Relaxed structures from a DFT study of the reaction GaCl(g) → GaCl* (adsorption of a growth species) on H-covered InN(0001)

They can include metastable forms and reference structures, such as a clean host or a free molecule. Learned potentials proposed many of the starting structures, and made any amorphous part.

A slab (B3ClF9GaH18In48N48), relaxed in r2SCAN+rVV10 with the first 45 atoms held:
128
Lattice="12.2549 0 0 -6.1275 10.6131 0 0 0 27.5" pbc="T T F"
F 3.507 1.156 6
F 9.5 2.459 6
F -0.753 3.46 6
F -2.62 4.693 6
F 3.373 5.997 6
F 5.375 6.998 6
F 3.507 8.231 6
F -2.754 9.535 6
F -0.753 10.536 6
B 4.085 0 6.457
B -2.042 3.538 6.457
B 4.085 7.075 6.457
H 10.213 0 6.987
H 1.021 1.769 6.987
H 7.149 1.769 6.987
H 4.085 3.538 6.987
H 1.021 5.307 6.987
H 7.149 5.307 6.987
H -2.043 7.075 6.987
H -5.106 8.844 6.987
H 1.021 8.844 6.987
N 4.085 0 7.997
N 10.213 0 7.997
N 1.021 1.769 7.997
N 7.149 1.769 7.997
N -2.042 3.538 7.997
N 4.085 3.538 7.997
N 1.021 5.307 7.997
N 7.149 5.307 7.997
N -2.043 7.075 7.997
N 4.085 7.075 7.997
N -5.106 8.844 7.997
N 1.021 8.844 7.997
In 2.042 0 8.685
In 8.17 0 8.685
In -1.021 1.769 8.685
In 5.106 1.769 8.685
In 2.042 3.538 8.685
In 8.17 3.538 8.685
In -1.021 5.307 8.685
In 5.106 5.307 8.685
In -4.085 7.075 8.685
In 2.042 7.075 8.685
In -1.021 8.844 8.685
In 5.106 8.844 8.685
N 8.168 0 10.831
N 5.109 1.773 10.849
N 2.044 3.54 10.831
N 8.164 3.538 10.849
N -1.019 5.312 10.849
N 5.109 5.301 10.849
N -4.084 7.074 10.831
N 2.037 7.075 10.849
N -1.017 8.839 10.849
N 2.04 0 10.859
N -1.02 1.767 10.859
N 5.107 8.847 10.859
In 4.095 -0.001 11.546
In 10.204 0 11.545
In 1.026 1.776 11.545
In 7.15 1.768 11.544
In -2.048 3.546 11.546
In 4.084 3.537 11.543
In 1.02 5.305 11.543
In 7.149 5.308 11.544
In -2.044 7.077 11.544
In 4.08 7.067 11.546
In -5.102 8.836 11.545
In 1.022 8.845 11.544
N 4.105 0 13.746
N 10.189 0 13.722
N 1.033 1.789 13.72
N 7.152 1.764 13.703
N 4.079 3.538 13.701
N -2.052 3.554 13.746
N 1.024 5.301 13.702
N 7.154 5.313 13.702
N -2.049 7.076 13.703
N 4.075 7.058 13.748
N -5.094 8.823 13.721
N 1.024 8.852 13.702
In 2.037 0 14.34
In -1.019 1.764 14.341
In 5.109 8.849 14.341
In 8.141 0.001 14.433
In 5.124 1.802 14.398
In 8.132 3.537 14.399
In 2.057 3.563 14.43
In -1.002 5.339 14.398
In 5.128 5.273 14.396
In -4.07 7.051 14.434
In 2.003 7.077 14.396
In -1.003 8.811 14.399
N 2.043 0 16.572
N 8.138 0 16.601
N -1.021 1.769 16.572
N 5.136 1.807 16.58
N 8.118 3.544 16.583
N 2.059 3.566 16.598
N 5.127 5.257 16.58
N -1.003 5.351 16.58
N -4.069 7.048 16.601
N 1.989 7.07 16.58
N -0.99 8.801 16.583
N 5.105 8.841 16.573
In 10.185 3.582 16.941
In 4.057 7.027 16.929
In -1.99 10.612 16.94
In 1.04 1.801 17.149
In 10.177 0 17.153
In -5.088 8.814 17.154
In 7.153 1.772 17.433
In 4.085 3.53 17.431
In 1.014 5.303 17.431
In 7.143 5.309 17.433
In -2.042 7.08 17.433
In 1.027 8.841 17.433
H 10.759 0.001 19.115
H 0.75 1.298 19.119
H -5.378 9.319 19.113
H 7.18 1.779 19.169
H 4.072 3.515 19.167
H 1.009 5.29 19.167
H 7.12 5.339 19.169
H -2.049 7.102 19.169
H 1.066 8.836 19.169
Ga 0.001 0.003 19.806
Cl 6.125 10.606 21.938

A slab (B3ClF9GaH18In48N48), relaxed in r2SCAN+rVV10 with the first 45 atoms held:
128
Lattice="12.2549 0 0 -6.1275 10.6131 0 0 0 27.5" pbc="T T F"
F 3.507 1.156 6
F 9.5 2.459 6
F -0.753 3.46 6
F -2.62 4.693 6
F 3.373 5.997 6
F 5.375 6.998 6
F 3.507 8.231 6
F -2.754 9.535 6
F -0.753 10.536 6
B 4.085 0 6.457
B -2.042 3.538 6.457
B 4.085 7.075 6.457
H 10.213 0 6.987
H 1.021 1.769 6.987
H 7.149 1.769 6.987
H 4.085 3.538 6.987
H 1.021 5.307 6.987
H 7.149 5.307 6.987
H -2.043 7.075 6.987
H -5.106 8.844 6.987
H 1.021 8.844 6.987
N 4.085 0 7.997
N 10.213 0 7.997
N 1.021 1.769 7.997
N 7.149 1.769 7.997
N -2.042 3.538 7.997
N 4.085 3.538 7.997
N 1.021 5.307 7.997
N 7.149 5.307 7.997
N -2.043 7.075 7.997
N 4.085 7.075 7.997
N -5.106 8.844 7.997
N 1.021 8.844 7.997
In 2.042 0 8.685
In 8.17 0 8.685
In -1.021 1.769 8.685
In 5.106 1.769 8.685
In 2.042 3.538 8.685
In 8.17 3.538 8.685
In -1.021 5.307 8.685
In 5.106 5.307 8.685
In -4.085 7.075 8.685
In 2.042 7.075 8.685
In -1.021 8.844 8.685
In 5.106 8.844 8.685
N 8.17 0 10.842
N 2.043 3.538 10.827
N 5.109 5.302 10.85
N -4.085 7.076 10.827
N 2.037 0 10.85
N -1.014 1.769 10.853
N 5.103 1.774 10.853
N 8.167 3.543 10.853
N -1.019 5.311 10.85
N 2.04 7.07 10.853
N -1.024 8.839 10.853
N 5.113 8.844 10.853
In 4.081 0 11.55
In 10.223 0 11.537
In 1.03 1.773 11.547
In 7.143 1.777 11.537
In -2.04 3.541 11.549
In 4.078 3.543 11.546
In 1.021 5.298 11.545
In 7.149 5.316 11.546
In -2.05 7.071 11.546
In 4.088 7.072 11.55
In -5.098 8.84 11.547
In 1.017 8.836 11.537
N 10.228 -0.001 13.71
N 1.039 1.783 13.705
N 7.14 1.781 13.71
N 4.065 3.546 13.704
N 1.027 5.286 13.703
N 7.153 5.328 13.703
N -2.062 7.069 13.703
N -5.089 8.832 13.705
N 1.014 8.831 13.71
N 4.076 0.001 13.753
N -2.037 3.545 13.752
N 4.091 7.069 13.753
In 8.17 0 14.321
In 2.003 0.001 14.404
In -0.988 1.762 14.374
In 5.094 1.801 14.376
In 8.149 3.563 14.373
In -1 5.342 14.399
In 5.128 5.272 14.402
In 2.023 7.051 14.374
In -1.032 8.814 14.375
In 5.14 8.85 14.377
In 2.043 3.538 14.469
In -4.084 7.076 14.467
N 8.17 0 16.496
N 1.999 0 16.586
N -0.983 1.755 16.59
N 5.096 1.809 16.593
N 2.042 3.537 16.605
N 8.142 3.565 16.589
N -0.998 5.344 16.58
N 5.13 5.267 16.584
N 2.015 7.048 16.59
N 8.168 7.073 16.603
N -1.031 8.803 16.591
N 5.146 8.856 16.595
In 4.068 0 16.947
In -2.031 3.555 16.937
In 4.096 7.058 16.943
In 10.209 0 17.142
In 7.15 1.768 17.138
In 1.023 8.846 17.138
In 1.058 1.785 17.437
In 4.051 3.563 17.438
In 1.018 5.266 17.435
In 7.146 5.345 17.437
In -2.077 7.049 17.435
In -5.067 8.826 17.437
H 7.408 1.296 19.121
H 1.279 9.307 19.123
H 3.525 10.608 19.116
H 0.981 1.747 19.171
H 4.122 3.537 19.172
H 7.146 5.255 19.17
H 1.009 5.36 19.169
H -2.004 7.071 19.169
H 7.125 8.872 19.172
Ga 2.026 10.608 19.808
Cl 2.042 10.609 21.942

A slab (B3ClF9GaH18In48N48), relaxed in r2SCAN+rVV10 with the first 45 atoms held:
128
Lattice="12.2549 0 0 -6.1275 10.6131 0 0 0 27.5" pbc="T T F"
F 3.507 1.156 6
F 9.5 2.459 6
F -0.753 3.46 6
F -2.62 4.693 6
F 3.373 5.997 6
F 5.375 6.998 6
F 3.507 8.231 6
F -2.754 9.535 6
F -0.753 10.536 6
B 4.085 0 6.457
B -2.042 3.538 6.457
B 4.085 7.075 6.457
H 10.213 0 6.987
H 1.021 1.769 6.987
H 7.149 1.769 6.987
H 4.085 3.538 6.987
H 1.021 5.307 6.987
H 7.149 5.307 6.987
H -2.043 7.075 6.987
H -5.106 8.844 6.987
H 1.021 8.844 6.987
N 4.085 0 7.997
N 10.213 0 7.997
N 1.021 1.769 7.997
N 7.149 1.769 7.997
N -2.042 3.538 7.997
N 4.085 3.538 7.997
N 1.021 5.307 7.997
N 7.149 5.307 7.997
N -2.043 7.075 7.997
N 4.085 7.075 7.997
N -5.106 8.844 7.997
N 1.021 8.844 7.997
In 2.042 0 8.685
In 8.17 0 8.685
In -1.021 1.769 8.685
In 5.106 1.769 8.685
In 2.042 3.538 8.685
In 8.17 3.538 8.685
In -1.021 5.307 8.685
In 5.106 5.307 8.685
In -4.085 7.075 8.685
In 2.042 7.075 8.685
In -1.021 8.844 8.685
In 5.106 8.844 8.685
N 8.175 0.002 10.828
N 5.109 1.768 10.849
N 2.043 3.538 10.83
N 8.168 3.535 10.849
N -1.023 5.309 10.85
N 5.114 5.3 10.839
N -4.086 7.081 10.828
N 2.033 7.078 10.839
N -1.022 8.842 10.849
N 5.113 8.857 10.835
N 11.229 1.761 10.85
N -4.089 10.605 10.85
In 1.019 1.764 11.535
In 4.089 3.54 11.545
In 1.021 5.311 11.544
In 7.155 5.311 11.546
In 4.089 7.083 11.518
In 1.022 8.851 11.546
In 4.083 -0.001 11.561
In 7.152 1.765 11.551
In 10.213 3.535 11.561
In -2.048 7.077 11.551
In 7.14 8.839 11.566
In 4.085 10.603 11.566
N 1.019 1.764 13.681
N 7.154 1.76 13.703
N 4.085 3.547 13.696
N 1.029 5.311 13.696
N 7.161 5.324 13.688
N -2.053 7.076 13.703
N 4.093 7.089 13.665
N 7.13 8.826 13.716
N 1.03 8.864 13.688
N 4.079 10.588 13.716
N 4.082 0 13.754
N -2.041 3.535 13.754
In 11.247 1.723 14.395
In 5.123 1.799 14.39
In 2.037 3.528 14.386
In 8.129 3.546 14.397
In -1.003 5.336 14.389
In 5.115 5.333 14.379
In 2.061 7.096 14.379
In -0.993 8.813 14.397
In -4.131 10.602 14.395
In 8.173 0 14.463
In -4.086 7.078 14.463
In 5.095 8.825 14.471
N 2.032 3.52 16.525
N 5.14 5.324 16.5
N 2.041 7.114 16.5
N 1.991 -0.001 16.566
N 8.165 0.01 16.589
N -0.996 1.724 16.567
N 5.118 1.801 16.593
N 8.137 3.537 16.57
N -1 5.332 16.593
N -4.073 7.076 16.589
N -1.006 8.815 16.57
N 5.095 8.825 16.621
In 10.213 3.518 16.898
In -2.06 10.604 16.898
In 4.082 3.595 17.197
In 1.072 5.332 17.196
In 4.077 7.061 17.349
In 1.029 1.782 17.4
In 7.175 1.751 17.424
In 7.14 5.329 17.383
In -2.07 7.089 17.425
In 1.046 8.848 17.384
In 7.137 8.817 17.417
In 4.067 10.589 17.418
H 3.843 4.079 19.008
H 1.611 5.367 19.007
H 10.219 0.069 19.146
H 1.073 1.855 19.13
H 7.065 5.264 19.115
H 1.027 8.751 19.115
H -5.048 8.885 19.146
H 7.073 1.826 19.151
H -1.955 7.037 19.151
Ga 3.319 5.748 19.501
Cl 3.235 5.606 21.635

A slab (B3ClF9GaH18In48N48), relaxed in r2SCAN+rVV10 with the first 45 atoms held:
128
Lattice="12.2549 0 0 -6.1275 10.6131 0 0 0 27.5" pbc="T T F"
F 3.507 1.156 6
F 9.5 2.459 6
F -0.753 3.46 6
F -2.62 4.693 6
F 3.373 5.997 6
F 5.375 6.998 6
F 3.507 8.231 6
F -2.754 9.535 6
F -0.753 10.536 6
B 4.085 0 6.457
B -2.042 3.538 6.457
B 4.085 7.075 6.457
H 10.213 0 6.987
H 1.021 1.769 6.987
H 7.149 1.769 6.987
H 4.085 3.538 6.987
H 1.021 5.307 6.987
H 7.149 5.307 6.987
H -2.043 7.075 6.987
H -5.106 8.844 6.987
H 1.021 8.844 6.987
N 4.085 0 7.997
N 10.213 0 7.997
N 1.021 1.769 7.997
N 7.149 1.769 7.997
N -2.042 3.538 7.997
N 4.085 3.538 7.997
N 1.021 5.307 7.997
N 7.149 5.307 7.997
N -2.043 7.075 7.997
N 4.085 7.075 7.997
N -5.106 8.844 7.997
N 1.021 8.844 7.997
In 2.042 0 8.685
In 8.17 0 8.685
In -1.021 1.769 8.685
In 5.106 1.769 8.685
In 2.042 3.538 8.685
In 8.17 3.538 8.685
In -1.021 5.307 8.685
In 5.106 5.307 8.685
In -4.085 7.075 8.685
In 2.042 7.075 8.685
In -1.021 8.844 8.685
In 5.106 8.844 8.685
N 5.11 1.776 10.845
N 2.036 3.535 10.827
N 8.171 3.543 10.848
N 5.111 5.311 10.848
N -4.083 7.079 10.831
N -1.015 8.829 10.834
N -4.101 10.61 10.834
N 2.044 10.606 10.826
N -1.018 1.767 10.851
N -1.022 5.313 10.85
N 2.039 7.077 10.851
N 5.112 8.847 10.85
In 7.159 1.766 11.536
In 4.078 3.545 11.535
In 1.02 5.306 11.546
In 7.153 5.314 11.549
In -2.051 10.599 11.512
In 4.085 10.612 11.547
In 1.026 1.762 11.557
In -2.038 3.539 11.562
In -2.044 7.08 11.564
In 4.084 7.08 11.561
In -5.102 8.845 11.564
In 1.014 8.845 11.557
N 1.039 1.76 13.705
N 7.169 1.755 13.682
N 4.063 3.548 13.682
N 1.022 5.3 13.696
N 7.156 5.319 13.704
N -2.052 7.091 13.712
N -5.088 8.844 13.712
N 1.005 8.855 13.705
N -2.058 10.586 13.657
N 4.078 10.61 13.697
N -2.036 3.54 13.754
N 4.084 7.082 13.754
In 5.094 1.748 14.294
In -0.994 1.734 14.396
In 2.029 3.535 14.435
In 8.139 3.537 14.384
In 5.121 5.279 14.384
In -1.007 5.35 14.403
In 1.999 7.082 14.396
In 5.137 8.879 14.404
In 2.047 10.6 14.436
In -4.082 7.081 14.468
In -1.034 8.857 14.451
In -4.068 10.609 14.45
N 5.101 1.759 16.395
N -0.994 1.73 16.568
N 2.033 3.536 16.577
N 8.142 3.543 16.585
N -0.996 5.341 16.576
N 5.124 5.285 16.584
N 1.995 7.08 16.568
N 8.164 7.066 16.594
N -1.032 8.845 16.59
N 5.125 8.883 16.578
N -4.078 10.605 16.589
N 2.046 10.604 16.578
In -2.021 3.535 16.899
In 4.072 7.093 16.899
In 7.099 1.745 17.18
In 4.09 3.482 17.178
In 4.092 0.013 17.331
In 10.193 0.005 17.417
In 1.049 1.752 17.409
In 1.035 5.292 17.416
In 7.167 5.339 17.432
In -2.057 7.096 17.414
In -5.079 8.843 17.415
In 0.994 8.859 17.409
H 6.541 1.686 18.992
H 4.314 2.973 18.991
H 10.188 0.049 19.147
H 1.035 1.808 19.14
H 1.077 5.309 19.146
H -2.03 7.033 19.144
H 7.121 8.846 19.146
H 1.051 8.873 19.141
H 7.085 5.201 19.155
Ga 4.833 1.305 19.499
Cl 4.919 1.464 21.634
